Relaxed structures from a DFT study of the aqueous equilibrium [LaF5(H2O)]²⁻ + F⁻ ⇌ [LaF6(H2O)]³⁻

They can include metastable forms and fragments. Learned potentials proposed many of the starting structures.

A dissolved species (6 F and 1 La atoms, charge -3, singlet), relaxed in B3LYP-D4 in a continuum of water:
7
pbc="F F F"
La -0.001 0.002 0
F 1.775 1.481 0.632
F 0.839 -1.654 1.514
F -1.774 -1.483 -0.634
F -1.373 0.904 1.746
F -0.838 1.657 -1.516
F 1.373 -0.907 -1.742

A dissolved species (6 F and 1 La atoms, charge -3, singlet), relaxed in B3LYP-D4 in a continuum of water:
7
pbc="F F F"
La 0.003 0 0.001
F -1.462 1.425 -1.255
F -0.53 -1.853 -1.419
F 0.573 1.817 1.453
F -1.842 -0.553 1.423
F 1.804 0.604 -1.458
F 1.454 -1.44 1.255

A dissolved species (6 F and 1 La atoms, charge -3, singlet), relaxed in B3LYP-D4 in a continuum of water:
7
pbc="F F F"
La 0.006 -0.009 0.014
F -1.021 -0.202 2.171
F 1.937 0.978 1.033
F 0.959 0.268 -2.168
F 1.035 -2.169 0.162
F -1.935 -1.025 -0.959
F -0.98 2.16 -0.253

A dissolved species with 12 outer waters (6 F, 24 H, 1 La and 12 O atoms, charge -3, singlet), relaxed in B3LYP-D4 in a continuum of water:
43
pbc="F F F"
La 0.24 0.123 -0.641
F 1.641 2.028 -0.138
F 1.689 -1.588 0.245
F -1.395 -1.634 -0.946
F -0.729 0.424 1.577
F -1.23 1.618 -1.934
F 1.38 -0.292 -2.677
O -3.343 0.889 1.382
H -3.606 0.29 0.644
H -2.384 0.693 1.516
O -0.462 -3.949 -1.726
H -0.867 -3.092 -1.425
H -1.147 -4.376 -2.261
O -2.667 3.134 -0.17
H -2.128 2.653 -0.834
H -2.983 2.413 0.421
O 0.686 3.573 -2.133
H -0.089 2.981 -2.231
H 1.167 3.14 -1.392
O 3.204 1.795 1.972
H 2.621 1.921 1.181
H 3.04 0.86 2.246
O 2.712 -0.852 2.594
H 2.415 -1.15 1.699
H 1.88 -0.876 3.115
O 5.79 1.971 1.119
H 4.855 1.911 1.446
H 6.278 2.383 1.846
O -3.896 -0.784 -0.777
H -3.915 -0.169 -1.546
H -2.989 -1.177 -0.828
O 0.088 -1.008 3.575
H -0.341 -0.747 4.402
H -0.282 -0.413 2.866
O 1.591 -2.856 -3.337
H 0.886 -3.281 -2.8
H 1.527 -1.896 -3.105
O -3.564 0.953 -2.956
H -4.116 1.748 -2.914
H -2.676 1.24 -2.62
O 0.248 -3.255 1.817
H 0.097 -2.628 2.551
H 0.774 -2.72 1.179

A dissolved species with 12 outer waters (6 F, 24 H, 1 La and 12 O atoms, charge -3, singlet), relaxed in B3LYP-D4 in a continuum of water:
43
pbc="F F F"
La 0.315 -0.453 0.638
F 1.851 1.304 1.295
F 1.053 -1.94 2.34
F -1.7 -1.636 0.049
F -1.139 0.705 2.184
F 0.277 0.81 -1.433
F 1.74 -1.881 -0.733
O 3.671 -1.928 2.621
H 2.684 -1.994 2.543
H 3.965 -1.774 1.693
O 0.86 -2.519 -3.098
H 1.417 -3.232 -3.441
H 1.257 -2.281 -2.216
O -3.726 0.079 2.529
H -2.761 0.261 2.447
H -4.112 0.567 1.773
O -3.448 -0.33 -1.456
H -2.836 -0.834 -0.862
H -2.849 0.034 -2.149
O -1.561 0.591 -3.269
H -0.831 0.687 -2.599
H -1.74 1.491 -3.577
O -2.175 2.923 1.124
H -3.007 2.557 0.75
H -1.756 2.141 1.559
O -4.423 1.545 0.189
H -5.275 1.875 -0.133
H -4.104 0.883 -0.488
O 3.396 0.755 3.432
H 3.584 -0.19 3.233
H 2.807 1.021 2.689
O -0.38 3.375 -0.956
H -0.098 2.454 -1.162
H -1.036 3.258 -0.23
O 4.264 -1.411 -0.07
H 4.289 -0.427 -0.098
H 3.346 -1.629 -0.368
O -1.523 -3.466 -1.918
H -0.712 -3.182 -2.394
H -1.6 -2.82 -1.178
O 4.061 1.384 -0.115
H 3.225 1.411 0.422
H 4.729 1.815 0.439

A dissolved species with 12 outer waters (6 F, 28 H, 1 La and 14 O atoms, charge -3, singlet), relaxed in B3LYP-D4 in a continuum of water:
49
pbc="F F F"
La -0.039 -0.802 0.429
F 0.923 1.383 0.594
F 0.863 -2.542 1.785
F -2.098 -2.139 0.817
F -0.799 -0.011 2.592
F -1.656 0.571 -0.918
F 2.176 -1.086 -0.6
O -0.324 -2.348 -1.828
H -0.681 -1.713 -2.495
H -1.048 -2.995 -1.669
O 2.802 0.648 -2.492
H 2.558 -0.056 -1.84
H 2.821 1.465 -1.936
O -1.343 -0.32 -3.394
H -0.554 0.141 -3.767
H -1.505 0.114 -2.522
O -2.024 2.351 2.5
H -1.514 1.503 2.529
H -1.943 2.663 1.57
O 4.308 -0.757 0.818
H 3.5 -0.899 0.244
H 4.983 -1.356 0.466
O -3.959 -0.425 0.066
H -3.405 -1.162 0.425
H -3.267 0.098 -0.397
O -2.934 -0.844 3.957
H -3.601 -0.28 3.512
H -2.102 -0.605 3.482
O 3.045 -1.884 3.103
H 2.209 -2.153 2.642
H 3.575 -1.479 2.386
O -4.468 1.006 2.389
H -3.662 1.574 2.447
H -4.342 0.513 1.542
O 2.746 2.721 -0.665
H 3.577 2.506 -0.185
H 2.035 2.24 -0.156
O 0.904 0.956 -4.381
H 1.25 0.532 -5.181
H 1.615 0.829 -3.694
O -2.36 -4.031 -0.92
H -2.346 -3.336 -0.204
H -3.207 -3.913 -1.374
O -1.876 3.081 -0.202
H -1.799 2.146 -0.528
H -2.75 3.377 -0.495
O 5.054 1.876 0.697
H 5.831 1.932 0.12
H 4.832 0.911 0.73

A dissolved species with 12 outer waters (6 F, 28 H, 1 La and 14 O atoms, charge -3, singlet), relaxed in B3LYP-D4 in a continuum of water:
49
pbc="F F F"
La -0.548 -0.058 -0.21
F 0.588 2.015 0.351
F -0.088 -0.899 2.003
F -1.398 -1.993 -1.403
F -2.73 0.215 0.695
F -1.256 1.363 -2.061
F 1.575 -0.961 -1.011
O -1.496 -0.695 -3.744
H -1.474 0.17 -3.268
H -1.496 -1.332 -2.99
O 2.681 1.468 -1.257
H 2.436 0.513 -1.229
H 1.994 1.861 -0.671
O 2.893 -2.947 0.03
H 2.431 -2.171 -0.392
H 3.711 -2.584 0.399
O -2.56 3.813 3.189
H -2.881 3.426 2.334
H -3.344 4.225 3.578
O 0.822 3.052 2.721
H 0.767 2.683 1.797
H 1.77 3.111 2.912
O 0.99 -5.558 -1.822
H 0.325 -5.103 -1.244
H 0.49 -6.26 -2.264
O 1.051 -0.655 -4.708
H 1.006 -0.748 -5.671
H 0.108 -0.714 -4.399
O -0.792 -4.267 -0.196
H -1.036 -3.427 -0.659
H -0.244 -3.977 0.573
O -3.453 2.732 0.849
H -3.02 3.138 0.063
H -3.204 1.771 0.802
O -0.309 0.84 3.981
H -0.235 0.165 3.261
H 0.091 1.652 3.591
O -2.14 3.721 -1.408
H -1.799 2.838 -1.719
H -2.755 4.013 -2.097
O 0.847 -3.38 1.863
H 1.642 -3.269 1.291
H 0.504 -2.46 1.977
O 1.169 0.081 6.143
H 1.913 -0.436 5.802
H 0.655 0.342 5.335
O 1.953 1.896 -3.927
H 1.64 1.008 -4.209
H 2.206 1.782 -2.982

A dissolved species (5 F and 1 La atoms, charge -2, singlet), relaxed in B3LYP-D4 in a continuum of water:
6
pbc="F F F"
La -0.084 -0.025 0.04
F 1.872 -0.99 0.904
F 0.474 1.86 1.37
F -0.334 1.526 -1.707
F -2.051 -0.724 1.079
F 0.123 -1.646 -1.685

A dissolved species (5 F and 1 La atoms, charge -2, singlet), relaxed in B3LYP-D4 in a continuum of water:
6
pbc="F F F"
La -0.021 0.033 -0.003
F 1.707 1.625 -0.371
F -1.595 -1.704 0.406
F 0.859 -1.267 -1.738
F 0.777 -0.25 2.176
F -1.727 1.564 -0.47

A dissolved species (5 F and 1 La atoms, charge -2, singlet), relaxed in B3LYP-D4 in a continuum of water:
6
pbc="F F F"
La -0.033 0.025 0.025
F -1.845 1.384 0.587
F 0.006 -0.925 -2.118
F 1.643 -0.274 1.635
F -1.047 -1.998 0.757
F 1.275 1.787 -0.887

A dissolved species with 12 outer waters (5 F, 24 H, 1 La and 12 O atoms, charge -2, singlet), relaxed in B3LYP-D4 in a continuum of water:
42
pbc="F F F"
La -0.232 0.101 -1.183
F -0.048 2.524 -1.261
F -0.43 -0.066 -3.516
F -0.598 -2.179 -0.625
F -2.551 0.348 -0.542
F 2.125 -0.35 -1.041
O -1.385 1.943 -4.972
H -1.536 2.637 -4.297
H -1.028 1.181 -4.453
O 1.686 3.725 0.289
H 2.045 4.477 -0.206
H 1.01 3.318 -0.316
O 1.777 -1.28 2.591
H 2.469 -1.54 1.922
H 2.234 -1.174 3.438
O -1.781 3.707 -2.797
H -1.083 3.338 -2.19
H -1.676 4.67 -2.774
O -0.063 -3.183 1.684
H -0.275 -2.78 0.793
H 0.532 -2.531 2.117
O -2.458 -2.533 2.862
H -3.145 -3.07 2.438
H -1.607 -2.839 2.455
O 2.05 -4.55 0.499
H 1.268 -4.194 0.987
H 2.464 -5.178 1.109
O 0.131 0.599 1.431
H 0.734 -0.028 1.893
H -0.765 0.448 1.821
O 3.355 -2.059 0.555
H 2.962 -2.954 0.445
H 2.904 -1.481 -0.111
O -2.51 0.153 2.107
H -2.647 0.186 1.128
H -2.551 -0.802 2.347
O -3.972 2.271 -1.733
H -3.276 2.846 -2.116
H -3.466 1.552 -1.285
O 3.472 1.548 0.343
H 2.983 0.869 -0.175
H 2.879 2.332 0.339

A dissolved species with 12 outer waters (5 F, 24 H, 1 La and 12 O atoms, charge -2, singlet), relaxed in B3LYP-D4 in a continuum of water:
42
pbc="F F F"
La -1.118 0.906 0.284
F 0.021 2.959 -0.105
F -1.972 1.35 -1.903
F -1.12 -1.31 -0.62
F -2.821 1.132 1.86
F 0.873 0.352 1.485
O 0.98 -2.033 2.663
H 0.116 -2.151 3.123
H 0.947 -1.121 2.285
O 0.612 -3.158 0.165
H -0.053 -2.507 -0.168
H 0.781 -2.852 1.09
O -3.339 -2.584 0.02
H -2.498 -2.148 -0.271
H -3.119 -3.524 0.103
O -3.947 -0.148 -2.823
H -4.302 0.315 -3.596
H -3.211 0.43 -2.5
O -3.52 -1.354 2.514
H -3.294 -0.414 2.301
H -3.503 -1.816 1.643
O 2.939 0.207 -0.202
H 2.902 -0.695 -0.596
H 2.206 0.228 0.459
O -1.457 -2.387 3.952
H -2.218 -2.022 3.424
H -1.656 -3.329 4.055
O 1.709 4.819 0.856
H 1.056 4.15 0.549
H 2.449 4.726 0.22
O 2 2.237 -1.762
H 1.265 2.547 -1.178
H 2.38 1.467 -1.264
O 2.761 -2.35 -1.277
H 2.001 -2.706 -0.742
H 3.521 -2.899 -1.032
O 3.68 4.324 -1.158
H 3.147 3.536 -1.436
H 4.495 3.953 -0.786
O 0.127 1.151 -3.591
H -0.67 1.217 -3.016
H 0.848 1.504 -3.025

A dissolved species with 12 outer waters (5 F, 28 H, 1 La and 14 O atoms, charge -2, singlet), relaxed in B3LYP-D4 in a continuum of water:
48
pbc="F F F"
La -0.892 -0.438 0.627
F -1.099 1.869 -0.063
F -1.592 -0.721 -1.692
F -2.615 -2.12 0.934
F -2.107 0.466 2.451
F 0.898 -0.33 2.263
O 1.36 -0.113 -0.912
H 1.351 0.808 -1.255
H 2.143 -0.181 -0.32
O 0.39 -2.856 0.247
H -0.105 -3.459 0.851
H 0.076 -3.076 -0.664
O -1.314 -4.139 2.003
H -1.918 -3.424 1.673
H -1.692 -4.965 1.665
O -3.226 -3.855 -1.022
H -2.428 -3.777 -1.58
H -3.058 -3.203 -0.301
O 3.264 -0.559 1.082
H 3.34 -1.521 0.888
H 2.439 -0.492 1.621
O -0.383 2.699 -4.208
H 0.207 2.282 -4.854
H 0.113 2.664 -3.349
O 1.432 2 3.322
H 2.39 2.116 3.235
H 1.247 1.098 2.946
O 0.785 2.475 -1.772
H 1.259 3.219 -1.331
H 0.016 2.294 -1.17
O 1.831 4.532 -0.208
H 2.715 4.337 0.139
H 1.208 4.265 0.516
O -2.283 2.943 3.31
H -1.556 3.366 2.812
H -2.242 1.999 3.006
O 3.096 -3.258 0.391
H 3.27 -3.898 1.098
H 2.109 -3.184 0.349
O -2.528 0.989 -3.504
H -2.157 0.369 -2.831
H -1.777 1.565 -3.764
O -0.754 -3.102 -2.241
H -1.056 -2.154 -2.165
H -0.27 -3.171 -3.077
O -0.005 3.617 1.623
H 0.545 3.059 2.226
H -0.425 2.97 1.002

A dissolved species with 12 outer waters (5 F, 28 H, 1 La and 14 O atoms, charge -2, singlet), relaxed in B3LYP-D4 in a continuum of water:
48
pbc="F F F"
La -0.607 0.724 -0.025
F 0.425 2.921 -0.09
F -1.453 1.315 -2.207
F -2.216 -1.093 0.167
F -2.426 1.938 0.845
F 0.035 0.439 2.324
O 2.205 0.966 -0.361
H 1.971 1.91 -0.249
H 2.758 0.721 0.426
O 0.333 -1.38 -1.449
H -0.436 -1.783 -1.924
H 0.992 -1.083 -2.115
O 1.889 2.129 3.195
H 1.142 1.535 2.931
H 1.889 2.121 4.163
O 1.252 -3.234 0.337
H 0.956 -2.587 -0.35
H 2.068 -3.62 -0.015
O 1.187 4.036 -2.387
H 0.897 3.669 -1.517
H 0.999 3.304 -3.015
O -2.115 -2.337 -2.187
H -2.444 -1.662 -2.824
H -2.286 -1.934 -1.301
O 0.502 1.787 -3.958
H 1.188 1.14 -3.686
H -0.252 1.601 -3.348
O -2.288 -2.784 2.147
H -3.185 -3.147 2.189
H -2.292 -2.17 1.363
O -1.792 -0.696 3.927
H -2.006 -1.495 3.392
H -1.09 -0.251 3.4
O -3.751 1.116 2.992
H -3.281 1.441 2.184
H -3.123 0.468 3.382
O 2.297 -0.059 -2.852
H 3.158 -0.376 -3.162
H 2.452 0.354 -1.964
O -2.892 -0.194 -3.79
H -2.456 -0.186 -4.655
H -2.355 0.423 -3.225
O 1.739 -1.652 2.554
H 1.573 -2.232 1.774
H 1.062 -0.942 2.488
O 3.578 0.31 1.902
H 3.048 -0.491 2.134
H 3.15 1.016 2.438

A dissolved species (6 F and 1 La atoms, charge -3, singlet), relaxed in B3LYP-D4 in a continuum of water:
7
pbc="F F F"
La -0.007 0 -0.007
F 2.265 -0.761 0.04
F 0.733 2.214 -0.546
F -0.103 -0.562 -2.334
F -0.68 -2.182 0.71
F 0.106 0.659 2.294
F -2.314 0.632 -0.157

A dissolved species with 12 outer waters (6 F, 24 H, 1 La and 12 O atoms, charge -3, singlet), relaxed in B3LYP-D4 in a continuum of water:
43
pbc="F F F"
La 0.074 0.684 0.338
F -0.827 0.782 2.577
F 1.659 -0.969 1.132
F -1.205 2.479 -0.651
F 0.646 -0.006 -1.908
F -1.728 -0.926 0.041
F 1.788 2.253 0.855
O 3.297 -0.221 -2.123
H 2.322 -0.064 -2.13
H 3.363 -1.063 -1.619
O -0.833 -1.113 4.379
H -0.859 -0.378 3.709
H -1.746 -1.429 4.438
O 0.708 -2.81 2.782
H 0.172 -2.28 3.415
H 1.111 -2.129 2.188
O -3.366 1.624 2.799
H -2.431 1.314 2.753
H -3.566 1.891 1.872
O -2.345 1.582 -2.941
H -1.873 1.966 -2.167
H -2.944 0.931 -2.523
O 2.846 -2.577 -0.609
H 2.091 -2.756 -1.213
H 2.442 -2.004 0.09
O 4.272 4.064 -2.11
H 4.202 3.27 -1.518
H 5.222 4.234 -2.181
O 0.563 -2.621 -2.286
H 0.774 -2.785 -3.217
H 0.538 -1.633 -2.201
O -3.838 -0.122 -1.226
H -3.064 -0.516 -0.736
H -4.497 -0.827 -1.309
O -1.32 -3.416 0.926
H -1.495 -2.509 0.581
H -0.608 -3.279 1.591
O -3.763 2.34 0.128
H -2.821 2.482 -0.134
H -3.982 1.491 -0.311
O 4.021 1.89 -0.478
H 3.192 2.038 0.049
H 3.809 1.117 -1.054

A dissolved species with 12 outer waters (6 F, 24 H, 1 La and 12 O atoms, charge -3, singlet), relaxed in B3LYP-D4 in a continuum of water:
43
pbc="F F F"
La -0.366 -0.376 -0.047
F -0.165 1.34 1.659
F 1.694 -1.18 0.972
F -2.472 0.592 -0.697
F -0.426 -1.841 -1.925
F -1.402 -2.168 1.195
F 0.962 1.016 -1.512
O -0.376 3.835 0.85
H 0.182 3.846 0.038
H -0.26 2.918 1.207
O 1.083 3.619 -1.511
H 2.017 3.863 -1.425
H 1.076 2.624 -1.539
O 2.4 -3.551 0.157
H 2.211 -2.633 0.493
H 3.235 -3.819 0.569
O 3.004 -0.315 -2.643
H 2.269 0.2 -2.236
H 2.677 -1.243 -2.629
O -2.35 3.919 -2.956
H -2.541 3.74 -1.997
H -3.153 4.339 -3.299
O -0.174 -4.535 0.854
H 0.746 -4.281 0.634
H -0.641 -3.675 0.972
O 1.837 -1.775 3.53
H 1.819 -1.545 2.564
H 2.286 -2.632 3.573
O -2.784 3.224 -0.364
H -2.701 2.242 -0.449
H -1.956 3.497 0.103
O -2.346 1.1 -3.355
H -2.338 2.08 -3.343
H -2.408 0.86 -2.402
O -0.927 -2.025 3.806
H 0.057 -1.989 3.795
H -1.161 -2.114 2.849
O 1.894 -2.9 -2.522
H 0.986 -2.537 -2.341
H 2.188 -3.222 -1.643
O -1.423 0.736 3.94
H -0.963 1.005 3.11
H -1.289 -0.238 3.969

A dissolved species with 12 outer waters (6 F, 28 H, 1 La and 14 O atoms, charge -3, singlet), relaxed in B3LYP-D4 in a continuum of water:
49
pbc="F F F"
La -0.368 0.415 -0.167
F -1.183 -1.685 0.827
F -0.401 2.862 0.276
F -2.691 0.926 0.025
F 1.126 1.246 -1.918
F -1.163 -0.771 -2.124
F 1.667 -0.875 0.284
O 2.001 3.831 0.822
O 0.008 0.778 2.477
H 1.082 3.526 0.614
H 2.557 3.347 0.164
H 0.845 1.243 2.709
H 0.053 -0.109 2.898
O -4.635 -0.488 1.07
H -3.921 0.09 0.692
H -4.347 -1.387 0.802
O 1.605 -3.416 -0.228
H 1.673 -2.446 -0.009
H 2.488 -3.669 -0.536
O -3.56 -1.745 -2.493
H -2.654 -1.344 -2.4
H -3.478 -2.38 -3.219
O -0.202 -3.245 -2.335
H 0.446 -3.339 -1.596
H -0.545 -2.322 -2.255
O -1.87 3.892 2.207
H -1.314 3.504 1.485
H -1.281 4.509 2.664
O -0.138 -1.908 3.186
H -0.587 -1.923 2.296
H -0.838 -2.095 3.829
O 3.773 0.393 1.188
H 2.994 -0.138 0.877
H 3.401 0.969 1.889
O 1.025 -3.544 -4.751
H 0.577 -3.447 -3.872
H 0.67 -4.366 -5.119
O -3.414 -2.867 0.078
H -2.552 -2.468 0.36
H -3.516 -2.572 -0.855
O -0.149 3.56 -2.344
H -0.394 3.547 -1.395
H 0.375 2.727 -2.396
O 2.374 2.153 2.888
H 2.596 2.602 3.716
H 2.269 2.868 2.199
O 3.395 2.193 -0.939
H 3.63 1.551 -0.23
H 2.57 1.817 -1.343

A dissolved species with 12 outer waters (6 F, 28 H, 1 La and 14 O atoms, charge -3, singlet), relaxed in B3LYP-D4 in a continuum of water:
49
pbc="F F F"
La -0.103 -0.025 -0.677
F -0.87 -1.961 0.683
F 0.159 1.023 1.484
F -2.22 1.112 -0.855
F 0.698 1.963 -1.776
F -0.606 -1.159 -2.786
F 2.13 -0.946 -0.606
O 1.583 3.082 0.503
O 1.618 -2.543 1.49
H 1.104 2.405 1.037
H 1.321 2.829 -0.413
H 1.988 -2 0.754
H 0.651 -2.479 1.311
O 2.771 1.422 -3.341
H 1.991 1.688 -2.793
H 3.409 1.078 -2.671
O -4.036 -0.821 -1.02
H -3.392 -0.072 -0.969
H -3.474 -1.608 -1.196
O -3.146 2.69 1.09
H -2.822 2.149 0.33
H -2.831 2.182 1.865
O -2.199 -2.95 -1.458
H -1.65 -2.444 -2.095
H -1.743 -2.769 -0.606
O 4.308 0.384 -1.26
H 3.524 -0.153 -0.981
H 4.336 1.126 -0.613
O -1.999 0.863 2.989
H -2.499 0.122 2.569
H -1.175 0.937 2.441
O -3.214 -1.309 1.751
H -2.34 -1.621 1.413
H -3.7 -1.09 0.93
O -2.948 -0.437 -3.927
H -2.069 -0.674 -3.551
H -3.542 -0.491 -3.159
O 4.232 2.467 0.601
H 4.709 3.259 0.311
H 3.272 2.724 0.58
O 1.856 -1.106 3.792
H 2.426 -1.619 4.384
H 1.801 -1.644 2.958
O -0.668 -0.684 4.954
H -1.157 -0.128 4.308
H 0.207 -0.841 4.533
O 1.546 -0.87 -4.415
H 0.76 -0.985 -3.835
H 2.003 -0.075 -4.055
